Relaxed point defects in SbNbO4 (Pna21)

Each is one defect in a periodic cell, named by the atoms that it adds and removes. Nearby atoms may have rearranged, and its site needn't be the most stable one. Unless it was free, the lattice is the bulk crystal's, which may come from another functional.

One O vacancy (Nb16O63Sb16, charge +2), loosely relaxed in r2SCAN:
95
Lattice="-11.1338 0 0 -5.5669 9.8597 0 0 0 -11.9161" pbc="T T T"
Sb -0.221 0.249 -11.906
O -9.381 0.815 -10.65
O -3.771 0.872 -10.694
O -6.562 1.604 -10.684
O -0.967 1.685 -10.694
O -9.322 5.696 -10.701
O -3.812 5.839 -10.693
O -12.079 6.56 -10.739
O -6.51 6.621 -10.725
O -13.118 4.087 -9.605
O -13.007 8.813 -9.581
O -7.614 8.802 -9.507
O -4.704 3.492 -9.42
O -7.485 3.88 -9.435
O -10.281 8.416 -9.423
O -10.267 3.376 -9.311
O -16.027 8.696 -9.265
Nb -12.014 2.751 -9.08
Nb -3.451 0.124 -8.966
Nb -6.153 2.434 -8.968
Nb -8.942 4.946 -8.955
Nb -11.669 7.262 -8.981
Nb -6.308 7.459 -8.991
Nb -14.366 9.825 -8.973
Nb -3.586 5.19 -8.898
O -5.126 0.962 -8.16
O -2.189 1.436 -8.236
O -7.983 1.491 -8.169
O -10.722 5.833 -8.174
O -5.189 5.97 -8.202
O -7.959 6.43 -8.203
O -13.511 6.498 -8.232
O -6.362 3.247 -6.991
O -11.933 3.273 -7.026
O -9.117 4.104 -6.965
O -3.587 4.153 -6.997
O -11.952 8.244 -7.046
O -6.43 8.185 -6.979
O -14.745 9.104 -7.02
O -9.151 9.059 -6.99
Sb -8.107 2.651 -5.994
Sb -2.582 2.72 -5.987
Sb -10.868 4.668 -5.985
Sb -8.177 7.603 -5.992
Sb -13.695 7.675 -6.037
Sb -10.9 9.636 -6.015
Sb -5.386 4.666 -5.929
Sb -5.474 9.568 -5.884
O -10.116 8.213 -4.758
O -10.105 3.25 -4.743
O -4.528 3.275 -4.743
O -12.887 4.066 -4.744
O -7.29 4.067 -4.737
O -15.696 8.257 -4.729
O -12.896 9.028 -4.749
O -7.296 9.017 -4.748
O -3.591 1.027 -3.456
O -0.788 1.375 -3.494
O -3.606 5.939 -3.505
O -9.157 5.957 -3.486
O -11.959 6.333 -3.454
O -6.378 6.335 -3.481
O -9.162 1.008 -3.439
O -6.394 1.41 -3.44
Nb -10.537 2.505 -2.979
Nb -4.991 2.517 -2.981
Nb -13.336 4.849 -3.005
Nb -7.765 4.835 -2.981
Nb -10.542 7.442 -3.007
Nb -4.994 7.438 -2.964
Nb -13.321 9.755 -2.984
Nb -7.763 9.781 -2.948
O -8.744 3.401 -2.203
O -3.177 3.388 -2.183
O -11.536 3.95 -2.206
O -5.951 3.977 -2.207
O -14.293 8.287 -2.203
O -8.745 8.323 -2.197
O -11.52 8.888 -2.203
O -5.97 8.876 -2.202
O -10.316 6.533 -1.062
O -4.736 6.551 -1.06
O -7.549 0.769 -1.008
O -1.967 0.832 -1.044
O -10.312 1.631 -1.018
O -4.77 1.638 -1.044
O -13.116 5.719 -1.047
O -7.53 5.748 -1.045
Sb -5.799 0.195 -0.059
Sb -3.04 2.286 -0.137
Sb -11.37 5.116 -0.096
Sb -5.798 5.161 -0.055
Sb -14.123 7.191 -0.116
Sb -8.609 7.15 -0.064
Sb -8.578 2.205 -0.013

One O vacancy (Nb16O63Sb16, charge +1, atomic moments summing to 0.9 μB), loosely relaxed in r2SCAN:
95
Lattice="-11.1338 0 0 -5.5669 9.8597 0 0 0 -11.9161" pbc="T T T"
Sb -0.199 0.257 -11.886
O -9.387 0.831 -10.67
O -3.801 0.88 -10.707
O -6.583 1.608 -10.701
O -0.973 1.692 -10.707
O -9.331 5.701 -10.704
O -3.822 5.834 -10.703
O -12.094 6.552 -10.746
O -6.524 6.621 -10.736
O -13.128 4.083 -9.611
O -13.02 8.804 -9.591
O -7.569 8.856 -9.509
O -4.745 3.529 -9.425
O -7.484 3.899 -9.42
O -10.289 8.417 -9.426
O -10.277 3.398 -9.3
O -15.995 8.697 -9.263
Nb -12.037 2.74 -9.072
Nb -3.471 0.106 -8.975
Nb -6.178 2.424 -8.955
Nb -8.964 4.93 -8.954
Nb -11.689 7.259 -8.974
Nb -6.348 7.458 -8.979
Nb -14.391 9.812 -8.989
Nb -3.604 5.171 -8.893
O -7.999 1.498 -8.163
O -2.189 1.467 -8.218
O -5.149 6.025 -8.184
O -7.955 6.437 -8.19
O -13.489 6.485 -8.204
O -5.115 1.005 -8.134
O -10.705 5.862 -8.147
O -11.953 8.264 -7.053
O -11.925 3.286 -7.02
O -6.375 3.253 -6.979
O -9.121 4.107 -6.954
O -3.593 4.141 -7
O -6.436 8.195 -6.97
O -14.742 9.116 -7.004
O -9.154 9.054 -6.991
Sb -13.693 7.667 -6.067
Sb -8.111 2.645 -6
Sb -2.572 2.707 -6.011
Sb -10.867 4.675 -5.979
Sb -8.177 7.599 -6
Sb -10.895 9.643 -6.013
Sb -5.388 4.661 -5.922
Sb -5.47 9.567 -5.879
O -12.894 4.063 -4.75
O -10.123 8.207 -4.761
O -12.897 9.021 -4.756
O -10.111 3.251 -4.741
O -4.531 3.267 -4.747
O -7.293 4.068 -4.737
O -15.705 8.249 -4.726
O -7.301 9.016 -4.746
O -3.584 1.022 -3.465
O -6.386 1.4 -3.454
O -0.782 1.367 -3.496
O -3.598 5.934 -3.507
O -9.148 5.957 -3.487
O -11.95 6.321 -3.454
O -6.366 6.322 -3.484
O -9.155 1.006 -3.449
Nb -10.53 2.497 -2.979
Nb -4.986 2.509 -2.984
Nb -13.33 4.839 -3.011
Nb -7.754 4.835 -2.979
Nb -10.535 7.437 -3.006
Nb -4.984 7.433 -2.961
Nb -13.314 9.746 -2.996
Nb -7.757 9.778 -2.945
O -8.741 3.401 -2.211
O -3.175 3.382 -2.193
O -11.535 3.94 -2.213
O -5.952 3.962 -2.219
O -14.291 8.287 -2.215
O -8.747 8.323 -2.202
O -11.521 8.881 -2.213
O -5.97 8.863 -2.208
O -4.767 1.629 -1.053
O -10.311 6.53 -1.061
O -4.728 6.547 -1.061
O -7.543 0.771 -1.019
O -1.963 0.826 -1.043
O -10.305 1.632 -1.024
O -13.109 5.708 -1.048
O -7.523 5.742 -1.044
Sb -3.038 2.274 -0.129
Sb -11.36 5.116 -0.087
Sb -8.594 7.143 -0.052
Sb -14.109 7.174 -0.099
Sb -5.795 0.199 -0.044
Sb -8.557 2.21 -0.018
Sb -5.779 5.17 -0.028

One Nb vacancy (Nb15O64Sb16, charge -5), loosely relaxed in r2SCAN:
95
Lattice="-11.1338 0 0 -5.5669 9.8597 0 0 0 -11.9161" pbc="T T T"
Sb -8.625 2.227 -11.909
Sb -11.122 0.256 -11.779
Sb -14.134 7.125 -11.85
O -9.464 0.836 -10.834
O -3.811 0.786 -10.716
O -6.609 1.644 -10.712
O -1.032 1.608 -10.688
O -9.404 5.72 -10.734
O -3.798 5.662 -10.711
O -12.169 6.438 -10.715
O -6.696 6.49 -10.676
O -4.73 8.205 -9.839
O -12.857 8.821 -9.77
O -10.28 3.414 -9.396
O -13.098 3.843 -9.379
O -7.557 3.888 -9.413
O -10.187 8.304 -9.352
O -7.457 8.871 -9.407
O -4.793 3.517 -9.287
Nb -3.398 0.038 -8.967
Nb -6.061 7.403 -8.985
Nb -11.914 7.51 -9.047
Nb -11.697 2.342 -8.92
Nb -6.333 2.32 -8.898
Nb -3.427 4.896 -8.929
Nb -8.969 5.074 -8.932
O -5.18 0.88 -8.191
O -2.462 1.519 -8.161
O -13.506 6.426 -8.196
O -7.946 6.452 -8.173
O -10.898 0.891 -8.053
O -10.691 5.726 -8.09
O -5.118 5.95 -8.11
O -7.809 1.701 -7.893
O -14.691 8.914 -7.068
O -11.936 3.295 -6.986
O -9.09 4.086 -6.984
O -11.94 8.211 -7.021
O -6.336 8.283 -7.018
O -9.137 9.067 -6.966
O -6.269 3.36 -6.924
O -3.537 4.148 -6.924
Sb -16.267 9.738 -6.252
Sb -10.831 4.792 -6.173
Sb -8.011 2.646 -6.067
Sb -13.713 7.578 -6.052
Sb -10.921 9.638 -6.065
Sb -2.52 2.688 -5.995
Sb -8.04 7.685 -6.001
Sb -5.298 4.772 -5.942
O -10.182 3.317 -4.769
O -7.294 4.234 -4.781
O -15.66 8.156 -4.755
O -10.196 8.22 -4.77
O -12.942 9.033 -4.768
O -4.57 3.31 -4.71
O -12.98 4.086 -4.704
O -7.441 9.069 -4.711
O -9.19 1.033 -3.459
O -3.624 1.056 -3.452
O -6.407 1.444 -3.474
O -0.868 1.488 -3.495
O -9.165 6.023 -3.484
O -3.608 5.949 -3.404
O -11.984 6.381 -3.42
O -6.377 6.392 -3.441
Nb -10.543 2.555 -3.06
Nb -4.971 2.519 -2.974
Nb -13.321 4.835 -2.968
Nb -7.741 4.885 -3.029
Nb -10.54 7.473 -3.012
Nb -4.942 7.506 -3.02
Nb -13.329 9.787 -3.017
Nb -7.738 9.81 -2.931
O -8.753 3.457 -2.306
O -5.966 8.943 -2.3
O -3.201 3.405 -2.166
O -11.526 4.019 -2.227
O -5.976 3.991 -2.23
O -14.311 8.367 -2.208
O -8.784 8.363 -2.194
O -11.54 8.93 -2.232
O -7.556 0.828 -1.052
O -2.034 0.832 -1.061
O -10.357 1.724 -1.084
O -4.81 1.658 -1.012
O -13.127 5.694 -1.01
O -7.561 5.766 -1.046
O -10.35 6.565 -1.033
O -4.779 6.618 -0.976
Sb -3.014 2.193 -0.053
Sb -11.365 5.099 -0.071
Sb -5.87 0.218 -0.029
Sb -5.821 5.181 -0.029
Sb -8.597 7.149 -0.013

One Nb vacancy (Nb15O64Sb16, charge -4, atomic moments summing to 0.8 μB), loosely relaxed in r2SCAN:
95
Lattice="-11.1338 0 0 -5.5669 9.8597 0 0 0 -11.9161" pbc="T T T"
Sb -11.181 0.262 -11.877
Sb -14.119 7.143 -11.86
O -9.459 0.697 -10.969
O -3.837 0.831 -10.684
O -6.626 1.646 -10.7
O -1.025 1.559 -10.683
O -9.429 5.714 -10.743
O -3.79 5.694 -10.694
O -12.148 6.42 -10.704
O -6.748 6.405 -10.655
O -5.025 8.355 -10.209
O -12.928 8.77 -9.76
O -10.269 3.408 -9.405
O -13.101 3.84 -9.419
O -7.562 3.902 -9.415
O -7.527 8.902 -9.399
O -4.819 3.561 -9.28
O -10.221 8.352 -9.345
Nb -6.117 7.443 -9.053
Nb -11.915 7.505 -9.056
Nb -8.958 5.085 -8.95
Nb -3.436 0.075 -8.922
Nb -11.688 2.346 -8.913
Nb -6.348 2.328 -8.89
Nb -3.421 4.898 -8.924
O -5.197 0.921 -8.169
O -5.044 6.115 -8.218
O -7.918 6.503 -8.226
O -10.894 0.897 -8.059
O -2.462 1.555 -8.144
O -10.673 5.746 -8.103
O -13.468 6.402 -8.134
O -7.836 1.718 -7.893
O -14.712 8.869 -7.086
O -11.934 3.328 -7.008
O -9.07 4.133 -6.983
O -11.93 8.194 -7.009
O -6.352 8.308 -7.039
O -6.278 3.382 -6.925
O -3.557 4.147 -6.93
O -9.14 9.092 -6.934
Sb -16.26 9.727 -6.254
Sb -10.828 4.823 -6.193
Sb -8.018 2.662 -6.078
Sb -13.691 7.54 -6.103
Sb -2.511 2.697 -6.019
Sb -8.036 7.678 -6.038
Sb -10.952 9.622 -6.003
Sb -5.314 4.73 -5.858
O -10.186 3.313 -4.805
O -7.239 4.238 -4.753
O -12.925 9.028 -4.78
O -4.552 3.286 -4.69
O -12.989 4.109 -4.718
O -15.701 8.208 -4.695
O -10.176 8.221 -4.746
O -7.393 8.999 -4.666
O -9.164 1.044 -3.468
O -6.356 1.411 -3.487
O -0.841 1.432 -3.466
O -9.167 5.995 -3.49
O -3.58 1.013 -3.387
O -3.627 5.961 -3.379
O -11.987 6.389 -3.422
O -6.386 6.425 -3.392
Nb -10.537 2.558 -3.098
Nb -13.314 4.835 -2.97
Nb -7.747 4.889 -3.001
Nb -10.544 7.466 -2.993
Nb -4.922 7.498 -2.99
Nb -13.314 9.782 -3.03
Nb -4.96 2.509 -2.934
Nb -7.716 9.764 -2.933
O -8.753 3.44 -2.292
O -11.524 4.013 -2.269
O -3.173 3.391 -2.177
O -5.964 3.967 -2.225
O -8.751 8.317 -2.166
O -14.289 8.374 -2.189
O -11.525 8.923 -2.223
O -5.917 8.951 -2.072
O -7.515 0.867 -1.088
O -10.391 1.732 -1.112
O -1.972 0.762 -0.971
O -4.774 1.65 -0.994
O -13.118 5.691 -1.011
O -7.55 5.732 -1.04
O -10.344 6.546 -1.041
O -4.766 6.609 -0.954
Sb -11.364 5.09 -0.06
Sb -5.865 0.231 -0.006
Sb -8.654 2.185 -0.033
Sb -2.985 2.179 -0.009
Sb -5.788 5.163 0.001
Sb -8.601 7.132 -0.035

One Sb vacancy (Nb16O64Sb15, charge -3), loosely relaxed in r2SCAN:
95
Lattice="-11.1338 0 0 -5.5669 9.8597 0 0 0 -11.9161" pbc="T T T"
Sb -8.407 2.161 -11.829
O -3.758 5.74 -10.751
O -9.372 0.812 -10.68
O -0.949 1.619 -10.672
O -9.337 5.738 -10.718
O -12.125 6.585 -10.743
O -6.563 6.58 -10.74
O -3.691 0.874 -10.647
O -6.752 1.693 -10.634
O -4.764 3.486 -9.499
O -10.308 3.488 -9.385
O -13.121 3.847 -9.42
O -15.897 8.446 -9.415
O -10.297 8.384 -9.392
O -13.122 8.797 -9.367
O -7.557 8.795 -9.439
O -7.528 3.933 -9.339
Nb -3.412 0.088 -8.969
Nb -6.177 2.36 -9.011
Nb -3.41 4.984 -8.966
Nb -11.738 7.32 -8.96
Nb -6.189 7.34 -8.965
Nb -8.946 0.069 -8.92
Nb -11.75 2.389 -8.933
Nb -8.965 5.008 -8.932
O -5.172 0.915 -8.183
O -10.761 5.862 -8.181
O -5.183 5.877 -8.239
O -13.524 6.389 -8.21
O -7.976 6.469 -8.161
O -10.737 0.935 -8.13
O -7.982 1.518 -8.11
O -2.357 1.476 -8.124
O -6.367 3.228 -6.983
O -11.943 3.27 -6.983
O -9.152 4.114 -6.971
O -3.613 4.054 -7.023
O -11.94 8.201 -6.99
O -6.371 8.225 -7
O -14.736 9.045 -6.99
O -9.159 9.045 -6.977
Sb -8.114 2.666 -6.023
Sb -2.583 2.674 -5.975
Sb -10.923 4.679 -5.967
Sb -8.137 7.637 -6
Sb -10.933 9.628 -5.975
Sb -16.478 9.656 -6.027
Sb -5.338 4.613 -5.934
Sb -13.68 7.688 -5.905
O -12.896 4.127 -4.797
O -7.291 4.087 -4.767
O -15.669 8.24 -4.77
O -10.094 8.212 -4.772
O -12.901 9.108 -4.766
O -10.156 3.282 -4.73
O -4.494 3.251 -4.732
O -7.332 9.04 -4.743
O -9.105 5.979 -3.557
O -9.213 1.018 -3.492
O -3.621 0.994 -3.482
O -6.424 1.473 -3.491
O -3.568 5.995 -3.509
O -11.883 6.319 -3.548
O -6.352 6.378 -3.502
O -0.862 1.461 -3.434
Nb -13.287 4.876 -3.028
Nb -7.736 4.859 -3.015
Nb -10.515 7.465 -2.999
Nb -4.945 7.479 -3.013
Nb -7.757 9.794 -2.983
Nb -10.514 2.493 -2.945
Nb -4.985 2.474 -2.861
Nb -7.74 0.006 -2.829
O -11.547 8.857 -2.362
O -3.117 3.448 -2.297
O -8.745 3.453 -2.272
O -11.505 4.015 -2.206
O -5.934 4.043 -2.231
O -14.296 8.307 -2.219
O -8.713 8.308 -2.215
O -5.942 8.92 -2.242
O -7.728 0.787 -1.096
O -4.717 1.768 -1.099
O -13.085 5.796 -1.077
O -7.529 5.774 -1.063
O -10.299 6.532 -1.068
O -4.743 6.575 -1.057
O -1.996 0.788 -1.02
O -10.37 1.695 -1.017
Sb -0.214 0.262 -0.053
Sb -3.096 2.219 -0.071
Sb -11.376 5.135 -0.09
Sb -5.787 5.159 -0.079
Sb -14.128 7.198 -0.064
Sb -8.585 7.17 -0.052

One interstitial O atom (Nb16O65Sb16, charge -2), loosely relaxed in r2SCAN:
97
Lattice="-11.1338 0 0 -5.5669 9.8597 0 0 0 -11.9161" pbc="T T T"
Sb -8.752 7.094 -11.878
Sb -5.911 5.338 -11.801
O -5.611 7.165 -11.004
O -3.633 5.541 -10.779
O -9.705 5.649 -10.787
O -3.777 0.824 -10.686
O -9.339 0.869 -10.678
O -6.567 1.585 -10.709
O -0.993 1.628 -10.689
O -12.217 6.593 -10.713
O -7.454 6.045 -10.262
O -10.315 8.384 -9.453
O -7.583 8.779 -9.468
O -4.783 3.445 -9.363
O -10.298 3.542 -9.419
O -7.636 3.693 -9.351
O -13.121 3.803 -9.391
O -13.098 8.808 -9.386
O -15.937 8.596 -9.228
Nb -8.857 5.077 -9.052
Nb -6.246 7.283 -9.083
Nb -3.394 4.958 -8.953
Nb -11.74 7.309 -8.96
Nb -8.98 0.026 -8.927
Nb -3.378 0.074 -8.927
Nb -6.2 2.319 -8.945
Nb -11.677 2.43 -8.941
O -5.18 5.889 -8.333
O -5.169 0.87 -8.169
O -2.342 1.447 -8.151
O -10.687 5.868 -8.198
O -13.519 6.385 -8.183
O -10.675 1.06 -8.067
O -7.918 1.45 -8.047
O -7.939 6.476 -7.96
O -6.365 3.226 -6.969
O -11.954 3.33 -7.004
O -9.131 4.115 -7.039
O -3.621 4.108 -6.973
O -11.943 8.157 -6.981
O -6.363 8.207 -7.009
O -9.165 8.979 -6.998
O -14.697 9.062 -6.929
Sb -8.143 2.645 -6.067
Sb -10.851 4.735 -6.073
Sb -8.063 7.549 -6.063
Sb -2.545 2.726 -5.978
Sb -5.39 4.656 -5.958
Sb -13.725 7.604 -5.967
Sb -16.485 9.619 -5.992
Sb -10.906 9.594 -6.027
O -10.149 3.304 -4.776
O -7.357 4.104 -4.765
O -15.688 8.197 -4.758
O -4.578 3.293 -4.729
O -12.919 4.113 -4.745
O -10.172 8.245 -4.716
O -12.925 9 -4.73
O -7.328 9.042 -4.747
O -3.577 5.986 -3.626
O -9.147 1.061 -3.47
O -3.565 1.063 -3.479
O -6.36 1.381 -3.462
O -6.388 6.315 -3.518
O -11.966 6.371 -3.51
O -0.794 1.405 -3.433
O -9.181 5.974 -3.444
Nb -4.98 2.521 -2.957
Nb -10.54 2.558 -3.015
Nb -13.348 4.888 -2.994
Nb -7.755 4.855 -2.997
Nb -4.98 7.415 -2.995
Nb -10.554 7.455 -2.998
Nb -13.335 9.775 -2.992
Nb -7.759 9.76 -3.001
O -11.553 3.987 -2.265
O -8.76 3.427 -2.205
O -3.211 3.449 -2.214
O -6.027 3.922 -2.232
O -14.353 8.358 -2.216
O -8.797 8.372 -2.197
O -5.981 8.846 -2.22
O -11.558 8.906 -2.174
O -4.68 6.365 -1.232
O -13.14 5.829 -1.112
O -10.416 6.531 -1.061
O -7.547 0.811 -1.031
O -1.958 0.809 -1.027
O -4.745 1.612 -1.033
O -10.309 1.683 -1.029
O -7.582 5.832 -1.032
Sb -5.807 0.179 -0.086
Sb -0.199 0.245 -0.034
Sb -2.993 2.212 -0.019
Sb -8.565 2.25 -0.041
Sb -11.485 5.147 -0.02
Sb -14.303 7.124 -0.046

One interstitial Nb atom (Nb17O64Sb16, charge +5), loosely relaxed in r2SCAN:
97
Lattice="-11.1338 0 0 -5.5669 9.8597 0 0 0 -11.9161" pbc="T T T"
Sb -5.759 5.244 -11.874
Sb -8.5 7.153 -11.873
O -3.729 0.883 -10.818
O -6.557 1.635 -10.752
O -9.348 0.819 -10.713
O -3.782 5.79 -10.735
O -12.06 6.578 -10.726
O -6.585 6.666 -10.703
O -1.003 1.501 -10.609
O -9.291 5.757 -10.629
O -7.397 3.926 -9.682
O -10.281 3.408 -9.568
O -4.661 3.447 -9.513
O -12.996 3.905 -9.521
O -15.829 8.461 -9.49
O -13.065 8.896 -9.463
O -10.272 8.429 -9.319
O -7.828 8.597 -9.179
Nb -3.489 0.367 -9.058
Nb -8.953 4.682 -9.069
Nb -3.367 4.89 -9.064
Nb -11.775 2.364 -8.966
Nb -6.188 2.427 -9.037
Nb -12.031 7.382 -9.033
Nb -9.003 0.169 -8.918
Nb -6.015 7.356 -8.859
O -5.147 0.972 -8.266
O -7.939 1.601 -8.272
O -10.7 0.963 -8.157
O -2.362 1.569 -8.158
O -5.061 5.844 -8.233
O -10.451 6.149 -8.164
O -7.777 6.172 -8.176
O -13.426 6.368 -8.194
Nb -9.099 7.546 -7.981
O -6.387 3.345 -7.088
O -9.208 4.047 -7.068
O -3.559 4.087 -7.073
O -11.947 3.277 -7.012
O -6.23 8.104 -7.034
O -11.9 8.193 -6.95
O -14.674 9.097 -6.99
O -9.194 9.12 -6.913
Sb -5.283 4.751 -6.145
Sb -8.098 2.743 -5.988
Sb -2.558 2.694 -5.989
Sb -13.681 7.656 -5.968
Sb -16.516 9.578 -6.035
Sb -10.952 4.645 -5.94
Sb -10.944 9.587 -5.824
Sb -8.08 7.165 -5.021
O -4.56 3.313 -4.827
O -12.886 4.137 -4.764
O -7.414 4.195 -4.763
O -10.116 3.292 -4.728
O -10.066 8.167 -4.654
O -15.623 8.274 -4.705
O -12.845 9.028 -4.71
O -7.344 8.948 -4.609
O -6.521 6.535 -3.741
O -3.658 1.058 -3.55
O -9.231 1.041 -3.462
O -6.453 1.471 -3.496
O -0.893 1.48 -3.541
O -3.691 5.944 -3.456
O -9.016 6.15 -3.53
O -11.98 6.359 -3.432
Nb -4.972 2.51 -3.122
Nb -10.623 2.518 -2.992
Nb -13.369 4.897 -3.021
Nb -4.997 7.51 -3.006
Nb -13.386 9.831 -2.989
Nb -7.662 4.748 -2.891
Nb -7.808 9.845 -2.924
Nb -10.598 7.45 -2.843
O -5.933 4.069 -2.331
O -3.186 3.386 -2.228
O -8.794 3.455 -2.232
O -11.569 3.993 -2.176
O -14.338 8.333 -2.211
O -8.806 8.448 -2.152
O -11.56 8.946 -2.184
O -5.976 8.941 -2.217
O -7.564 0.814 -1.069
O -1.949 0.913 -1.076
O -4.793 1.697 -1.112
O -13.135 5.748 -1.058
O -7.495 5.785 -1.051
O -10.287 6.508 -1.055
O -4.78 6.642 -1.06
O -10.345 1.663 -1.041
Sb -3.06 2.392 -0.266
Sb -5.8 0.226 -0.151
Sb -14.174 7.238 -0.16
Sb -0.233 0.21 -0.083
Sb -11.4 5.09 -0.142
Sb -8.592 2.224 -0.046

One interstitial Nb atom (Nb17O64Sb16, charge +4, atomic moments summing to 0.9 μB), loosely relaxed in r2SCAN:
97
Lattice="-11.1338 0 0 -5.5669 9.8597 0 0 0 -11.9161" pbc="T T T"
Sb -5.759 5.254 -11.868
Sb -8.512 7.144 -11.877
O -3.734 0.882 -10.818
O -6.558 1.625 -10.759
O -9.345 0.813 -10.718
O -9.32 5.694 -10.719
O -3.785 5.797 -10.733
O -12.062 6.578 -10.735
O -6.603 6.658 -10.698
O -1.003 1.513 -10.623
O -7.418 3.904 -9.697
O -10.253 3.362 -9.543
O -4.667 3.467 -9.508
O -13.005 3.902 -9.51
O -15.877 8.467 -9.47
O -13.113 8.854 -9.45
O -10.308 8.453 -9.34
O -7.832 8.598 -9.15
Nb -8.968 4.728 -9.069
Nb -3.5 0.357 -9.042
Nb -11.775 2.378 -8.974
Nb -6.199 2.455 -9.048
Nb -3.365 4.922 -9.049
Nb -11.993 7.384 -9.031
Nb -9.017 0.168 -8.912
Nb -6.069 7.364 -8.839
O -5.153 0.995 -8.263
O -7.932 1.584 -8.258
O -2.35 1.548 -8.153
O -5.073 5.851 -8.226
O -10.484 6.051 -8.231
O -7.804 6.137 -8.178
O -13.429 6.371 -8.185
O -10.709 0.947 -8.144
Nb -9.151 7.553 -7.935
O -6.389 3.355 -7.09
O -9.207 4.024 -7.064
O -3.562 4.088 -7.071
O -11.948 3.279 -7.015
O -6.228 8.097 -7.002
O -14.667 9.088 -6.986
O -11.869 8.172 -6.943
O -9.204 9.169 -6.912
Sb -5.285 4.76 -6.149
Sb -8.088 2.736 -5.995
Sb -2.55 2.698 -5.994
Sb -10.924 4.648 -5.971
Sb -13.676 7.645 -5.97
Sb -16.505 9.585 -6.039
Sb -10.938 9.605 -5.828
Sb -8.065 7.174 -5.044
O -4.57 3.313 -4.828
O -12.894 4.142 -4.767
O -7.413 4.198 -4.766
O -10.119 3.294 -4.733
O -10.054 8.184 -4.659
O -15.615 8.271 -4.707
O -12.849 9.024 -4.713
O -7.337 8.96 -4.604
O -6.507 6.53 -3.722
O -9.22 1.043 -3.459
O -3.648 1.062 -3.549
O -6.444 1.469 -3.491
O -0.886 1.482 -3.535
O -9.01 6.158 -3.544
O -3.681 5.95 -3.449
O -11.975 6.363 -3.449
Nb -4.963 2.514 -3.12
Nb -10.614 2.526 -2.994
Nb -13.36 4.894 -3.018
Nb -4.992 7.512 -3.005
Nb -13.376 9.829 -2.989
Nb -7.652 4.759 -2.899
Nb -10.593 7.451 -2.858
Nb -7.799 9.844 -2.922
O -5.931 4.064 -2.329
O -3.184 3.39 -2.227
O -8.792 3.469 -2.24
O -11.564 3.997 -2.19
O -14.328 8.336 -2.204
O -11.552 8.945 -2.196
O -5.97 8.949 -2.213
O -8.803 8.449 -2.149
O -7.554 0.808 -1.068
O -1.945 0.914 -1.072
O -4.786 1.697 -1.109
O -13.129 5.754 -1.062
O -7.487 5.798 -1.062
O -10.293 6.509 -1.073
O -4.775 6.648 -1.052
O -10.337 1.668 -1.041
Sb -3.056 2.381 -0.242
Sb -14.16 7.239 -0.155
Sb -5.785 0.225 -0.142
Sb -0.225 0.217 -0.079
Sb -11.384 5.099 -0.12
Sb -8.577 2.219 -0.036

One interstitial Sb atom (Nb16O64Sb17, charge +5), loosely relaxed in r2SCAN:
97
Lattice="-11.1338 0 0 -5.5669 9.8597 0 0 0 -11.9161" pbc="T T T"
Sb -5.746 5.247 -11.852
Sb -8.486 7.151 -11.864
O -3.724 0.883 -10.817
O -9.348 0.836 -10.695
O -6.55 1.639 -10.742
O -3.782 5.792 -10.722
O -12.072 6.575 -10.713
O -6.571 6.669 -10.689
O -1.011 1.474 -10.584
O -9.281 5.763 -10.61
O -7.394 3.925 -9.67
O -10.298 3.409 -9.58
O -4.648 3.441 -9.514
O -12.994 3.907 -9.528
O -15.809 8.461 -9.481
O -13.073 8.91 -9.485
O -10.278 8.426 -9.335
Nb -3.482 0.377 -9.062
Nb -8.962 4.654 -9.064
Nb -3.359 4.893 -9.053
O -7.79 8.61 -9.131
Nb -11.791 2.365 -8.956
Nb -6.172 2.431 -9.028
Nb -12.057 7.415 -9.027
Nb -9.014 0.191 -8.893
Nb -5.988 7.363 -8.841
O -5.133 0.971 -8.263
O -7.925 1.599 -8.259
O -5.075 5.819 -8.234
O -13.431 6.369 -8.19
O -10.699 0.976 -8.146
O -2.375 1.585 -8.144
O -10.449 6.125 -8.137
O -7.779 6.158 -8.149
Sb -9.099 7.523 -8.051
O -6.376 3.345 -7.081
O -9.201 4.013 -7.067
O -3.553 4.09 -7.068
O -11.943 3.292 -7.011
O -6.174 8.079 -7.007
O -11.923 8.198 -6.96
O -14.665 9.113 -6.973
O -9.198 9.061 -6.936
Sb -5.28 4.755 -6.138
Sb -8.083 2.735 -5.965
Sb -2.549 2.707 -5.974
Sb -16.515 9.572 -5.998
Sb -10.92 4.648 -5.947
Sb -13.693 7.66 -5.949
Sb -10.932 9.553 -5.828
Sb -8.052 7.156 -5.017
O -4.55 3.315 -4.822
O -12.876 4.144 -4.753
O -7.401 4.2 -4.755
O -10.097 3.283 -4.726
O -15.597 8.283 -4.684
O -12.823 9.019 -4.701
O -10.056 8.145 -4.65
O -7.321 8.948 -4.602
O -6.496 6.533 -3.715
O -3.641 1.059 -3.546
O -6.441 1.469 -3.491
O -0.874 1.474 -3.538
O -8.995 6.152 -3.507
O -9.215 1.035 -3.447
O -3.673 5.947 -3.445
O -11.966 6.36 -3.411
Nb -4.962 2.51 -3.119
Nb -10.609 2.521 -2.986
Nb -13.351 4.898 -3.011
Nb -4.982 7.505 -2.98
Nb -13.369 9.826 -2.978
Nb -7.646 4.748 -2.877
Nb -7.793 9.849 -2.916
Nb -10.578 7.449 -2.834
O -5.918 4.064 -2.322
O -3.175 3.384 -2.218
O -8.78 3.451 -2.228
O -11.558 3.989 -2.17
O -14.317 8.33 -2.194
O -11.539 8.949 -2.175
O -5.96 8.943 -2.204
O -8.79 8.452 -2.143
O -7.554 0.81 -1.059
O -1.933 0.919 -1.071
O -4.781 1.696 -1.108
O -10.335 1.667 -1.029
O -13.126 5.744 -1.044
O -7.483 5.779 -1.035
O -10.276 6.513 -1.037
O -4.766 6.641 -1.048
Sb -3.051 2.403 -0.274
Sb -5.788 0.226 -0.144
Sb -0.218 0.21 -0.076
Sb -11.391 5.1 -0.117
Sb -14.155 7.239 -0.146
Sb -8.579 2.224 -0.038
